Relaxed structures: In0.25Al0.75As/Al0.25Ga0.75As on GaAs(001)

Each layer is strained to the substrate's lattice, and an alloy is one quasirandom cell.

A superlattice of the two layers (Al24As48Ga17In7), relaxed in r2SCAN:
96
Lattice="7.9917 0 0 0 7.9917 0 0 0 34.6125" pbc="T T T"
Al 4.048 0.003 0.744
In 7.941 0.003 0.738
Al 4.037 3.992 0.746
Al 7.943 3.992 0.736
As 2.096 0.001 2.149
As 1.989 3.993 2.057
As 5.993 3.985 2.248
As 5.896 0.01 2.339
In 2.008 2.021 3.734
Al 5.98 2.015 3.74
In 2.01 5.969 3.728
Al 5.982 5.976 3.698
As 4.113 5.982 5.241
As 7.877 5.991 5.222
As 4.092 2.007 5.277
As 7.895 1.999 5.258
Al 4.037 4.01 6.652
Al 7.943 4.011 6.652
Al 4.04 7.974 6.652
Al 7.946 7.975 6.651
As 2.004 4.093 7.985
As 1.998 7.895 8.003
As 5.992 -0.001 8.133
As 5.979 3.995 8.114
In 2.021 2.008 9.536
Al 5.975 2.009 9.53
Al 2.018 5.982 9.524
Al 5.979 5.982 9.53
As 7.983 5.898 10.9
As 7.88 2.092 10.998
As 4.012 5.996 10.989
As 4.114 1.994 11.086
Al 4.044 4.017 12.452
Al 7.935 4.021 12.452
Al 4.053 7.969 12.461
In 7.929 7.965 12.467
As 1.992 4.001 13.752
As 2.097 7.989 13.857
As 5.988 4.02 13.971
As 5.886 7.975 14.078
In 2.013 2.03 15.427
Al 5.976 2.026 15.43
In 2.014 5.964 15.437
Al 5.976 5.971 15.466
As 7.893 2.001 16.933
As 4.092 2.023 16.971
As 4.086 5.972 16.988
As 7.9 5.993 16.95
Al 7.966 0.006 18.345
Ga 4.033 0.005 18.359
Ga 4.026 3.993 18.401
Ga 7.957 3.993 18.355
As 1.996 0.005 19.732
As 6.004 0.003 19.803
As 1.985 3.994 19.753
As 6.003 3.994 19.823
Al 1.996 1.994 21.162
Ga 5.996 1.994 21.22
Al 1.996 6 21.156
Ga 5.996 5.999 21.214
As 0.015 1.996 22.6
As 3.982 1.998 22.597
As 0.014 5.997 22.595
As 3.982 5.994 22.592
Ga 0.003 3.999 24.008
Ga 3.994 3.998 24.008
Ga 0.003 7.99 24.008
Ga 3.993 7.99 24.008
As 1.996 0.002 25.421
As 5.996 -0.001 25.415
As 1.999 3.994 25.423
As 5.995 3.996 25.418
Al 1.992 1.997 26.829
Ga 5.997 1.996 26.83
Ga 1.995 5.995 26.826
Ga 5.997 5.995 26.829
As 0.003 1.993 28.249
As 3.991 1.988 28.23
As 0.003 5.999 28.248
As 3.994 6.003 28.23
Ga 3.99 3.996 29.618
Al 0.01 0 29.669
Ga 0.005 3.997 29.657
Ga 3.994 7.991 29.66
As 5.971 3.997 31.029
As 2.021 3.997 31.063
As 2.002 7.99 31.099
As 5.994 7.989 31.066
Al 2.024 2.013 32.494
Ga 5.972 2.013 32.452
Al 2.024 5.978 32.5
Ga 5.972 5.977 32.457
As 7.973 2.095 33.832
As 7.972 5.896 33.84
As 4.02 1.999 33.931
As 4.022 5.992 33.938
